Relaxed structures: amorphous Ga27Ge18Se55

A learned potential made each cell by melting and quenching, and DFT then relaxed it at 0 K.

A cell of the glass, with its volume free (Ga26Ge18Se54), relaxed in r2SCAN+rVV10:
98
Lattice="13.5984 0 0 0 13.5984 0 0 0 13.5984" pbc="T T T"
Se 13.385 11.287 0.408
Ga 7.7 3.888 0.468
Se 13.422 5.317 0.505
Se 6.831 11.418 0.574
Ga 3.627 0.577 0.905
Ga 9.146 10.513 0.886
Ge 3.926 5.413 0.984
Se 11.709 1.228 1.309
Se 1.42 1.459 1.345
Se 8.567 8.05 1.287
Se 4.494 8.111 1.316
Se 9.779 4.483 1.516
Se 3.486 11.68 1.614
Ga 6.516 9.224 1.741
Ga 11.996 12.521 2.14
Se 6.12 4.73 2.167
Ga 1.275 10.903 2.238
Se 1.404 8.515 2.777
Se 10.017 11.478 2.839
Se 4.605 1.274 3.041
Ga 0.059 5.33 3.03
Ga 10.536 2.381 3.143
Se 2.498 4.809 3.159
Ga 2.488 2.405 3.371
Se 8.173 1.563 3.486
Se 11.1 7.896 3.486
Ga 6.23 2.961 3.819
Se 6.722 10.24 3.911
Ga 4.366 10.945 3.85
Se 0.131 12.079 3.955
Ge 13.308 7.522 4.216
Se 12.043 4.007 4.331
Ga 3.225 8.947 4.414
Se 8.285 5.445 4.748
Ga 10.593 5.935 4.829
Se 11.191 0.674 4.87
Se 4.617 6.995 4.942
Se 1.435 2.049 5.419
Se 4.059 12.696 5.466
Ga 1.71 13.328 5.483
Ga 8.974 0.692 5.682
Ge 6.696 8.384 5.766
Se 5.456 3.502 6.07
Se 7.8 12.312 6.2
Ge 9.72 8.839 6.346
Se 11.79 10.283 6.542
Se 1.112 5.63 6.586
Se 2.248 9.223 6.667
Ga 7.673 4.437 6.815
Ge 13.131 7.996 6.786
Ga 3.175 6.919 6.892
Se 11.014 6.712 7.131
Ge 12.053 0.201 7.42
Ge 6.127 1.45 7.636
Se 8.607 2.262 7.552
Se 0.662 12.386 7.552
Se 5.694 9.685 7.723
Ge 3.661 11.196 7.664
Se 12.589 2.597 7.821
Ga 7.556 11.232 8.327
Se 7.639 5.984 8.641
Se 9.085 9.37 8.842
Ga 11.077 10.692 8.828
Ge 1.536 5.121 8.891
Se 2.791 1.454 9.015
Se 3.791 5.908 8.987
Ge 0.45 8.319 9.211
Ge 0.788 2.845 9.278
Se 10.601 12.951 9.51
Ga 1.608 12.985 9.719
Se 5.926 2.842 9.846
Se 13.464 6.187 10.209
Ge 2.801 8.751 10.182
Se 6.834 12.516 10.204
Se 12.877 10.084 10.405
Ge 8.411 4.704 10.544
Se 3.05 11.26 10.493
Ge 8.176 1.939 10.576
Ga 4.006 2.033 11.144
Se 6.407 8.662 11.363
Ge 13.587 2.389 11.513
Se 11.226 2.923 11.545
Se 0.309 0.057 11.641
Se 10.097 6.438 11.584
Ga 7.319 10.825 11.821
Ge 11.338 12.444 11.825
Se 9.711 10.39 12.174
Se 3.196 4.013 12.287
Se 4.559 0.15 12.435
Se 6.741 5.31 12.359
Ga 8.027 7.404 12.607
Se 1.883 8.377 12.577
Ge 13.02 9 12.795
Ga 10.272 0.92 12.892
Ge 4.062 9.749 13.061
Se 7.875 1.635 13.183
Ga 11.145 4.769 13.17
Ga 1.145 3.341 13.379

A cell of the glass, with its volume free (Ga28Ge18Se56), relaxed in r2SCAN+rVV10:
102
Lattice="13.8776 0 0 0 13.8776 0 0 0 13.8776" pbc="T T T"
Ge 4.72 6.729 0.136
Se 6.987 5.603 0.501
Se 12.951 11.233 0.643
Ge 2.782 1.45 0.841
Se 9.084 10.552 0.778
Se 10.411 0.237 1.049
Ga 1.516 5.296 1.054
Ge 7.786 12.822 1.112
Ga 0.44 13.112 1.189
Se 11.002 3.424 1.335
Se 2.774 12.533 1.504
Ga 13.015 2.293 1.665
Se 11.992 7.416 1.992
Se 5.972 1.358 2.425
Se 2.121 7.109 2.514
Ga 11.965 5.141 2.644
Ge 4.567 7.286 2.649
Se 0.418 4.023 2.83
Se 4.719 9.664 2.859
Ge 5.087 3.587 2.957
Se 13.438 0.409 3.241
Ga 9.17 10.533 3.187
Ga 11.112 13.591 3.266
Se 7.19 11.959 3.519
Se 0.876 10.91 3.628
Se 8.719 8.212 3.81
Ga 7.432 0.439 4.053
Se 9.7 1.322 4.469
Se 6.952 4.578 4.473
Ga 3.054 10.064 4.462
Se 10.886 11.539 4.596
Se 10.752 4.911 4.825
Ge 5.356 6.516 4.964
Se 3.714 2.926 5.091
Ge 0.81 6.554 5.053
Ga 13.025 10.385 5.218
Ge 1.499 12.851 5.343
Ga 10.359 7.262 5.386
Se 12.613 8.099 5.849
Ga 7.084 8.153 5.775
Ga 5.951 2.963 6.064
Se 2.455 8.364 6.053
Ge 12.885 4.846 6.218
Se 3.661 11.714 6.156
Se 6.647 0.693 6.356
Ga 3.918 5.066 6.356
Se 13.338 2.373 6.669
Se 7.349 10.448 6.689
Ga 9.084 0.92 6.85
Se 13.864 11.676 7.113
Se 8.784 7.042 7.281
Se 1.899 5.468 7.509
Ga 2.039 10.318 7.476
Se 9.367 3.038 7.874
Ga 1.313 3.211 8.127
Se 5.611 4.284 8.083
Se 9.84 12.985 8.108
Ga 9 9.34 8.226
Se 2.797 1.298 8.385
Ga 11.681 2.81 8.493
Se 11.225 9.973 8.499
Se 12.413 5.088 8.699
Se 4.777 8.268 8.65
Ga 5.948 10.364 8.745
Ga 4.536 2.63 9.548
Se 0.309 8.055 9.629
Se 4.524 12.095 9.603
Ge 2.678 10.489 9.849
Se 6.405 1.087 9.879
Ge 10.3 6.018 9.873
Ga 11.736 8.111 9.944
Ge 10.01 0.237 10.249
Se 12.172 1.392 10.337
Se 7.801 9.747 10.306
Ge 8.559 2.447 10.508
Ge 1.177 0.916 10.554
Se 0.886 3.463 10.582
Ga 6.121 7.934 10.57
Se 7.381 5.9 10.741
Se 3.428 6.244 10.844
Se 0.838 11.797 10.918
Ge 3.193 3.956 11.279
Se 10.379 12.051 11.415
Ga 1.284 7.083 11.53
Ge 3.394 10.01 12.163
Ga 6.077 0.661 12.271
Se 11.68 9.012 12.295
Se 3.547 0.708 12.376
Se 10.413 5.435 12.447
Ga 13.788 10.204 12.419
Ge 6.175 4.202 12.492
Ge 8.478 7.012 12.758
Se 5.495 8.881 12.794
Se 0.047 5.555 13.008
Se 6.212 12.248 12.957
Se 7.614 2.251 13.183
Ga 3.76 12.228 13.183
Se 1.679 8.774 13.334
Ga 11.973 6.945 13.552
Se 0.368 1.268 13.684
Ga 10.807 12.11 13.742
Se 3.248 3.891 13.783

A cell of the glass, with its volume free (Ga26Ge18Se54), relaxed in r2SCAN+rVV10:
98
Lattice="13.6195 0 0 0 13.6195 0 0 0 13.6195" pbc="T T T"
Ge 10.056 0.722 0.003
Ga 0.916 4.859 0.14
Se 2.973 9.459 0.071
Se 9.009 11.367 0.167
Ge 9.257 3.209 0.649
Ge 10.795 9.778 0.615
Se 12.267 4.062 0.723
Se 6.063 5.605 0.928
Se 9.658 6.906 1.079
Se 12.994 0.241 1.406
Se 3.404 0.664 1.706
Se 7.477 2.007 1.793
Ge 4.755 11.916 1.947
Ge 3.367 7.256 2.105
Se 2.241 4.923 2.177
Ga 7.55 7.008 2.28
Ga 12.66 2.394 2.386
Ge 10.237 4.883 2.403
Ga 6.628 3.995 2.707
Se 0.993 8.152 2.706
Se 6.859 9.316 2.822
Ge 11.219 8.933 3.014
Ge 10.315 12.712 3.096
Ge 1.396 13.543 3.418
Se 3.014 10.961 3.543
Ga 0.513 5.941 3.643
Se 12.27 11.155 3.741
Ga 4.583 1.219 3.818
Se 6.191 13.037 3.763
Se 10.775 1.642 4.043
Se 0.843 2.392 4.003
Se 8.083 5.408 4.026
Se 11.833 5.393 4.146
Ga 9.052 9.707 4.085
Se 4.758 3.564 4.214
Ga 2.266 8.881 4.665
Se 4.11 7.307 4.766
Ga 5.932 8.883 5.092
Ga 4.405 12.029 5.232
Se 9.075 11.983 5.238
Ga 12.707 1.578 5.505
Se 3.137 0.425 5.58
Se 1.397 5.378 5.779
Se 8.206 8.268 5.977
Ga 11.302 11.394 6.027
Ge 8.949 2.188 6.247
Se 0.884 9.431 6.463
Se 13.121 13 6.481
Ge 5.886 3.269 6.561
Se 5.383 10.52 6.701
Se 9.783 4.56 6.829
Se 5.977 5.762 7.063
Ga 0.862 7.164 7.185
Se 13.225 2.829 7.504
Se 3.647 3.215 7.785
Se 11.232 9.857 7.852
Se 9.954 0.732 8.063
Ga 8.954 9.166 8.109
Ga 8.016 5.322 8.336
Se 5.96 0.157 8.437
Ga 11.605 4.415 8.461
Ge 12.577 0.668 8.691
Ga 4.239 5.32 8.845
Se 12.596 6.636 8.756
Se 1.973 0.17 8.971
Se 2.588 7.123 8.985
Ga 4.075 1.319 9.288
Se 7.371 3.242 9.368
Se 8.705 7.2 9.642
Se 8.203 11.051 9.702
Se 4.053 10.492 9.919
Ga 9.505 2.143 9.968
Ge 6.132 7.775 10.012
Ga 5.962 12.048 9.999
Se 0.525 10.04 10.203
Se 1.249 3.634 10.269
Ga 0.827 5.965 10.268
Ga 2.084 11.915 10.38
Se 10.941 3.88 10.662
Se 5.215 5.692 10.968
Ge 11.857 10.999 11.217
Se 4.565 2.305 11.567
Se 11.706 0.342 11.67
Se 8.34 0.935 11.722
Ge 6.99 3.111 11.839
Ga 8.513 9.989 11.886
Se 10.594 8.7 11.991
Ga 4.681 10.169 12.244
Se 6.567 8.603 12.404
Ge 1.817 2.947 12.496
Se 0.163 6.865 12.45
Ga 0.923 9.205 12.477
Se 5.747 12.389 12.54
Se 1.788 12.748 12.669
Ga 3.857 0.356 12.797
Ge 0.045 1.096 12.821
Ge 8.168 5.268 13.046
Se 12.963 10.792 13.561

A cell of the glass, with its volume free (Ga28Ge18Se56), relaxed in r2SCAN+rVV10:
102
Lattice="14.0152 0 0 0 14.0152 0 0 0 14.0152" pbc="T T T"
Ga 12.566 11.116 0.081
Se 2.856 8.093 0.272
Se 5.946 2.386 0.4
Se 12.789 8.778 0.529
Ga 8.183 3.062 0.554
Se 2.562 0.843 0.834
Se 0.771 11.839 0.823
Ga 0.239 0.175 1.184
Ga 3.101 5.87 1.204
Se 11.079 12.367 1.432
Ga 10.133 6.645 1.454
Se 12.144 5.205 1.588
Se 9.733 1.623 1.717
Se 8.387 5.028 1.975
Ge 6.278 8.493 2.33
Se 5.404 13.826 2.608
Ga 10.428 3.758 2.705
Se 1.589 4.708 2.828
Se 4.86 6.352 2.928
Ge 2.914 13.347 2.896
Se 4.546 10.159 3.018
Ga 13.74 6.306 3.155
Se 13.611 0.955 3.356
Se 1.341 8.201 3.359
Ge 6.578 11.761 3.443
Se 9.962 7.765 3.584
Se 4.582 3.014 3.818
Ge 7.232 3.075 4.028
Se 13.048 10.956 4.121
Ga 2.762 6.39 4.19
Ge 1.95 1.389 4.526
Ga 7.53 8.621 4.634
Ge 4.814 0.698 4.855
Se 10.215 3.646 5.034
Ga 13.427 13.092 4.976
Ga 10.498 6.012 5.17
Ga 0.559 9.557 5.271
Se 12.918 6.168 5.41
Ge 4.659 9.832 5.432
Se 9.125 10.345 5.408
Se 7.483 0.992 5.498
Se 5.723 12.039 5.874
Ga 4.564 4.031 5.977
Se 6.894 4.73 6.01
Se 2.521 10.724 6.133
Se 11.534 0.005 6.246
Se 3.018 5.803 6.544
Ge 5.884 7.923 6.526
Se 1.254 13.786 6.478
Se 13.487 3.323 6.639
Ge 13.215 8.211 6.804
Ga 7.71 11.193 7.061
Ga 7.073 2.59 7.202
Se 9.577 6.91 7.223
Ga 13.449 1.105 7.434
Se 4.657 2.181 7.609
Ga 1.055 4.663 7.711
Ge 10.958 9.054 7.774
Ge 11.444 12.539 8.322
Se 6.498 9.509 8.409
Se 0.044 11.014 8.36
Se 8.76 12.981 8.352
Se 0.484 6.948 8.538
Ge 2.209 9.649 8.474
Se 8.896 2.803 8.766
Ga 9.636 5.277 9.06
Ge 4.47 10.709 9.475
Se 5.275 13.048 9.537
Se 12.274 0.673 9.565
Se 1.739 3.643 9.846
Ge 3.858 2.182 10.019
Se 11.649 4.518 9.972
Se 7.963 6.648 10.142
Ga 12.79 6.536 10.244
Se 11.514 8.558 10.284
Se 3.807 6.953 10.438
Ga 7.544 12.547 10.358
Ga 13.31 10.229 10.464
Se 5.668 3.914 10.596
Ga 7.695 2.602 10.867
Se 1.75 13.487 11.088
Ga 2.238 5.491 11.388
Se 1.357 9.79 11.527
Ga 13.465 13.806 11.51
Ge 5.331 10.21 11.786
Se 7.679 10.615 11.75
Se 12.002 11.827 11.785
Ge 5.052 0.162 11.895
Se 7.645 0.416 11.943
Se 0.052 6.04 12.295
Ge 8.331 6.157 12.369
Se 9.156 3.835 12.461
Ga 4.559 7.939 12.466
Ga 5.321 4.15 12.986
Ga 0.625 8.251 13.139
Se 9.959 7.565 13.291
Se 4.689 12.043 13.339
Ga 2.351 12.903 13.309
Se 12.96 1.238 13.437
Se 2.949 4.221 13.395
Se 6.22 6.348 13.607
Ge 10.634 0.084 13.789

A cell of the glass, with its volume free (Ga26Ge18Se54), relaxed in r2SCAN+rVV10:
98
Lattice="13.6024 0 0 0 13.6024 0 0 0 13.6024" pbc="T T T"
Ge 8.871 10.087 0.044
Se 6.776 6.196 0.411
Ge 13.352 9.97 0.409
Se 11.522 1.885 0.57
Se 0.098 7.514 0.66
Ga 9.105 5.592 0.784
Ge 9.316 1.839 1.418
Se 0.966 3.552 1.62
Se 3.411 6.862 1.726
Se 6.007 13.251 1.663
Se 9.793 7.619 1.855
Ga 4.27 1.245 2.032
Se 5.859 9.697 2.185
Se 13.218 13.151 2.219
Se 2.24 10.365 2.329
Ga 12.15 7.399 2.409
Ga 5.727 7.244 2.455
Se 9.336 11.791 2.557
Se 5.046 3.454 2.661
Se 9.202 3.931 2.678
Ga 2.855 4.711 2.692
Ge 8.08 0.169 2.753
Ga 0.657 1.495 3.087
Ge 1.819 8.044 3.312
Se 12.051 9.709 3.437
Ga 0.347 11.298 3.549
Ga 7.835 10.203 3.631
Se 12.742 5.677 3.912
Ga 4.175 10.582 3.921
Ga 8.561 7.986 4.037
Se 2.866 0.897 4.085
Ga 11.037 4.191 4.437
Se 6.699 6.518 4.465
Se 8.056 0.968 4.948
Se 12.53 2.165 4.939
Ga 3.952 2.972 4.939
Ge 7.395 3.442 4.877
Se 2.465 4.806 5.035
Ge 5.159 12.689 4.971
Se 3.617 8.528 5.193
Ga 11.832 9.085 5.767
Se 6.855 10.929 5.783
Se 10.05 7.474 5.862
Se 0.848 11.631 5.928
Se 10.613 12.73 6.213
Se 9.484 4.17 6.29
Ga 1.861 9.463 6.522
Se 0.187 7.713 6.634
Ge 0.716 2.672 6.729
Se 5.478 3.065 6.79
Ga 12.205 11.053 7.029
Ge 11.235 1.365 7.221
Ga 8.427 12.109 7.186
Se 3.813 12.845 7.174
Se 12.955 4.537 7.77
Ga 8.907 8.079 7.948
Ga 5.262 0.965 7.966
Se 6.707 7.221 8.11
Se 13.485 0.637 8.157
Ge 10.55 4.5 8.678
Se 3.049 5.361 8.655
Se 2.895 9.679 8.679
Se 9.252 10.365 8.706
Ga 12.874 8.168 8.847
Ge 5.308 11.236 8.768
Se 7.277 13.527 8.814
Se 10.74 7.032 9.277
Se 12.62 10.519 9.376
Ga 0.818 4.919 9.659
Ga 2.809 7.578 9.833
Se 3.837 1.747 9.917
Ge 1.218 11.681 10.182
Ga 12.888 1.244 10.427
Se 10.495 1.616 10.378
Ga 4.256 4.09 10.355
Ge 7.382 10.256 10.444
Ga 6.558 7.074 10.496
Se 0.53 7.096 10.658
Se 6.585 4.573 10.757
Ge 10.3 12.594 10.942
Se 4.218 12.059 10.953
Se 0.255 3.286 11.389
Se 4.457 7.896 11.545
Se 8.356 8.275 11.547
Ge 5.135 0.613 11.901
Se 1.478 9.968 12.032
Se 13.587 13.191 11.971
Se 8.094 12.009 12.099
Ga 10.277 2.987 12.379
Se 10.39 5.334 12.431
Se 3.328 4.828 12.489
Se 11.199 10.01 12.592
Ge 3.858 10.242 12.745
Se 8.066 2.196 13.056
Ga 2.032 2.933 13.105
Ge 5.86 3.968 13.213
Ge 11.428 12.591 13.208
Se 3.054 0.781 13.545

A cell of the glass, with its volume free (Ga28Ge18Se56), relaxed in r2SCAN+rVV10:
102
Lattice="13.9205 0 0 0 13.9205 0 0 0 13.9205" pbc="T T T"
Se 4.271 1.06 0.097
Ge 0.681 0.494 0.263
Se 3.226 4.901 0.256
Ge 2.984 11.441 0.369
Se 8.519 8.948 0.543
Se 10.62 11.965 0.563
Ga 5.444 5.474 0.847
Se 0.457 11.954 0.777
Se 7.161 3.73 1.012
Se 2.867 9.07 1.062
Ge 0.025 3.4 1.232
Ge 10.185 7.067 1.198
Ga 13.565 6.674 1.843
Ga 5.474 2.113 1.894
Se 12.064 8.585 2.059
Se 9.949 1.734 2.184
Ga 2.046 4.244 2.394
Se 0.147 1.297 2.587
Se 6.621 0.129 2.731
Se 12.404 4.671 2.781
Ga 7.68 4.963 3.112
Se 5.578 6.314 3.133
Se 1.602 6.657 3.292
Se 3.037 12.072 3.254
Ga 11.853 0.912 3.404
Se 3.832 2.798 3.526
Se 9.469 6.434 3.474
Ge 3.619 9.642 3.512
Se 6.227 10.406 3.471
Ga 9.326 11.912 3.682
Se 11.989 12.481 3.667
Ga 8.318 1.299 4.035
Ga 5.186 12.521 4.122
Ga 11.883 8.822 4.48
Ga 13.841 5.425 4.61
Ge 5.027 4.471 4.945
Ge 7.665 8.627 4.861
Se 0.151 10.023 4.909
Se 7.485 3.438 4.983
Se 9.902 9.84 5.321
Se 1.34 0.086 5.435
Se 11.711 2.22 5.511
Ga 13.423 12.309 5.566
Se 1.387 3.961 5.721
Se 8.806 13.716 5.847
Se 12.454 6.925 5.985
Ga 0.108 2.052 6.205
Ge 4.521 10.292 6.512
Ga 0.454 8.315 6.649
Se 5.097 12.905 6.57
Se 2.573 7.28 6.742
Se 6.956 9.877 7.006
Ga 10.705 0.614 7.073
Ga 3.018 0.082 7.223
Se 12.168 12.584 7.618
Se 9.44 5.104 7.781
Se 3.692 2.336 7.882
Se 7.289 1.755 8.523
Se 13.727 2.198 8.596
Se 0.387 9.448 8.811
Se 5.991 6.325 8.874
Ga 6.164 8.653 8.928
Ga 2.534 8.145 8.951
Se 4.124 9.985 9.034
Se 1.96 12.742 8.985
Se 10.408 9.016 9.129
Se 8.626 12.194 9.123
Ga 13.713 13.766 9.139
Ge 1.81 3.686 9.194
Se 10.602 1.618 9.363
Ga 10.087 6.572 9.523
Ge 8.811 3.595 9.605
Ga 5.232 1.864 9.706
Ga 8.639 0.393 10.111
Se 12.438 6.101 10.166
Ga 12.568 8.498 10.203
Se 5.09 13.503 10.644
Se 2.474 6.562 10.769
Ge 9.338 10.634 10.806
Ga 4.83 6.004 10.9
Se 7.026 9.688 10.976
Se 12.648 13.021 11.217
Se 1.671 2.51 11.405
Se 5.481 3.639 11.392
Ge 2.631 13.383 11.389
Ge 12.443 3.034 11.472
Se 8.85 6.062 11.573
Se 2.353 10.845 11.715
Ga 7.702 7.916 12.44
Se 12.704 9.362 12.442
Ga 0.104 11.348 12.393
Se 8.192 0.934 12.483
Ga 3.566 3 12.727
Ge 11.357 6.27 12.675
Ge 12.461 0.987 12.897
Ge 1.371 8.174 12.869
Se 5.495 7.156 13.007
Ge 6.147 13.36 12.994
Se 10.976 3.886 13.16
Ge 8.699 11.228 13.364
Se 0.113 6.079 13.545
Ga 10.282 0.352 13.896
